Relaxed structures: Fddd TiGe2(001) on R-3c Ga2O3(0001)

1 cell of TiGe2(001) on 1 of Ga2O3(0001), with [1-10] along [1-210]; the film is strained by +0.5% and −0.6% in the plane and +0.3% along its normal. The learned potential PET-MAD placed the film on the substrate, for up to three pairs of terminations. DFT then relaxed up to 6 Å on each side of the interface, with the rest of the substrate held and the rest of the film rigid, and the same atoms of each slab alone.

The interface (16 Ga, 12 Ge, 24 O and 6 Ti atoms), relaxed in r2SCAN+rVV10:
58
Lattice="4.9855 0 0 -2.4927 4.3175 0 0 0 43.2" pbc="T T F"
Ga 0 2.878 6.893
O 1.554 0.06 7.028
O 4.155 1.317 7.028
O 1.766 2.94 7.027
Ga 2.492 1.438 7.917
Ga 4.985 0 8.27
O 3.268 0.106 9.267
O 0.952 1.434 9.268
O 3.258 2.776 9.267
Ga -0.001 2.879 10.123
Ga 2.493 1.44 10.686
O -0.756 1.568 11.517
O 1.513 2.878 11.517
O -0.756 4.188 11.517
Ga 0 0 12.342
Ga 0 2.878 12.93
O 3.473 0 13.754
O 0.756 1.31 13.754
O -1.736 3.008 13.754
Ga 2.493 1.439 14.578
Ga 0 0 15.167
O 1.736 0.129 15.991
O 4.005 1.439 15.991
O 1.736 2.749 15.991
Ga 0 2.878 16.815
Ga 2.493 1.439 17.404
O 0.751 1.571 18.227
O -1.524 2.877 18.24
O 0.758 4.181 18.2
Ga 4.973 0.006 19.039
Ga -0.01 2.865 19.641
O 1.592 0.027 20.424
O 4.222 1.254 20.455
O 1.715 3.04 20.477
Ga 2.495 1.502 21.289
Ga -2.407 4.263 21.861
O -1.558 2.708 22.476
O 1.074 1.335 22.591
O 1.178 4.219 23.284
Ga 0.056 2.666 23.364
Ti 3.886 0.109 25.235
Ge 1.462 1.456 25.512
Ge -1.216 2.984 25.502
Ge 0.17 0.838 27.642
Ge 0.179 3.686 27.59
Ti 2.673 2.262 27.74
Ge 2.653 0.816 29.875
Ti 0.147 2.274 29.853
Ge 2.628 3.714 29.88
Ti 1.395 0.11 32.044
Ge 3.913 1.535 32.062
Ge 1.374 2.998 32.062
Ti 3.886 0.109 34.248
Ge 1.414 1.509 34.208
Ge -1.12 3.022 34.206
Ti 2.639 2.271 36.288
Ge 0.27 0.867 36.446
Ge 0.024 3.668 36.446

The strained slab of Fddd TiGe2(001) alone (12 Ge and 6 Ti atoms), relaxed in r2SCAN+rVV10:
18
Lattice="4.9855 0 0 -2.4927 4.3175 0 0 0 24" pbc="T T F"
Ge 1.144 1.439 6.441
Ge -1.096 2.974 6.441
Ti 3.762 0.05 6.617
Ge 0.052 0.793 8.708
Ti 2.517 2.207 8.653
Ge -0.005 3.621 8.708
Ge 2.539 0.776 10.886
Ti 0.024 2.206 10.911
Ge 2.495 3.637 10.886
Ti 1.27 0.048 13.072
Ge 3.788 1.473 13.091
Ge 1.25 2.936 13.091
Ge 1.29 1.447 15.237
Ge -1.245 2.96 15.235
Ti 3.761 0.047 15.277
Ti 2.514 2.209 17.316
Ge 0.145 0.805 17.475
Ge -0.101 3.606 17.475
